Relaxed crystal structures

Na2CuSbS4 (I-4), relaxed in r2SCAN:
{"group": "I-4", "cell": {"a": 6.386, "c": 9.495}, "sites": [["Na", "2a", 0, 0, 0], ["Sb", "2b", 0, 0, 0.5], ["Na", "2c", 0, 0.5, 0.25], ["Cu", "2d", 0, 0.5, 0.75], ["S", "8g", 0.3107, 0.253, 0.1365]]}

KCuSc2S4 (Cmcm), relaxed in r2SCAN:
{"group": "Cmcm", "cell": {"a": 3.781, "b": 12.945, "c": 13.208}, "sites": [["K", "4c", 0, 0.1124, 0.25], ["Sc", "8f", 0, 0.3667, 0.064], ["Cu", "4c", 0, 0.8353, 0.25], ["S", "8f", 0, 0.7395, 0.1054], ["S", "4c", 0, 0.4323, 0.25], ["S", "4a", 0, 0, 0]]}

NaCuNb2S4 (P3m1), relaxed in r2SCAN:
{"group": "P3m1", "cell": {"a": 3.397, "c": 13.766}, "sites": [["Na", "1a", 0, 0, 0], ["S", "1b", "1/3", "2/3", 0.1484], ["Nb", "1a", 0, 0, 0.2608], ["S", "1b", "1/3", "2/3", 0.3786], ["Cu", "1c", "2/3", "1/3", 0.4754], ["S", "1c", "2/3", "1/3", 0.6341], ["Nb", "1a", 0, 0, 0.7455], ["S", "1c", "2/3", "1/3", 0.859]]}

NaCuNb2S4 (P21/m), relaxed in r2SCAN:
{"group": "P2_1/m", "cell": {"a": 5.868, "b": 3.387, "c": 14.574, "beta": 97.79}, "sites": [["Na", "2e", 0.2498, 0.25, -0.0002], ["S", "2e", 0.6283, 0.25, 0.1376], ["S", "2e", 0.8688, 0.25, 0.8619], ["Nb", "2e", 0.333, 0.25, 0.2471], ["Nb", "2e", 0.1674, 0.25, 0.7549], ["S", "2e", 0.7057, 0.25, 0.3521], ["S", "2e", 0.8015, 0.25, 0.6474], ["Cu", "2e", 0.7971, 0.25, 0.4998]]}

LiCuTa2S4 (P21/m), relaxed in r2SCAN:
{"group": "P2_1/m", "cell": {"a": 5.819, "b": 3.36, "c": 13.226, "beta": 97.6}, "sites": [["Li", "2e", 0.7513, 0.25, 0.0004], ["S", "2e", 0.4551, 0.25, 0.1247], ["S", "2e", 0.046, 0.25, 0.8721], ["Ta", "2e", 0.8189, 0.25, 0.2467], ["Ta", "2e", 0.6712, 0.25, 0.7549], ["S", "2e", 0.5142, 0.25, 0.3659], ["S", "2e", 0.9652, 0.25, 0.6347], ["Cu", "2e", 0.8546, 0.25, 0.4645]]}

CuAu2TaS4 (P-42m), relaxed in r2SCAN:
{"group": "P-42m", "cell": {"a": 5.871, "c": 5.604}, "sites": [["Ta", "1a", 0, 0, 0], ["Cu", "1c", 0, 0, 0.5], ["Au", "2e", 0.5, 0, 0], ["S", "4n", 0.2233, 0.2233, 0.2542]]}

CuAuGa2S4 (I-4), relaxed in r2SCAN:
{"group": "I-4", "cell": {"a": 5.47, "c": 10.605}, "sites": [["Cu", "2a", 0, 0, 0], ["Ga", "2b", 0, 0, 0.5], ["Au", "2c", 0, 0.5, 0.25], ["Ga", "2d", 0, 0.5, 0.75], ["S", "8g", 0.2661, 0.2347, 0.118]]}

KCuIr2S4 (P-3m1), relaxed in r2SCAN:
{"group": "P-3m1", "cell": {"a": 3.651, "c": 13.344}, "sites": [["K", "1a", 0, 0, 0], ["Cu", "1b", 0, 0, 0.5], ["S", "2d", "1/3", "2/3", 0.1693], ["Ir", "2d", "2/3", "1/3", 0.2557], ["S", "2c", 0, 0, 0.34]]}
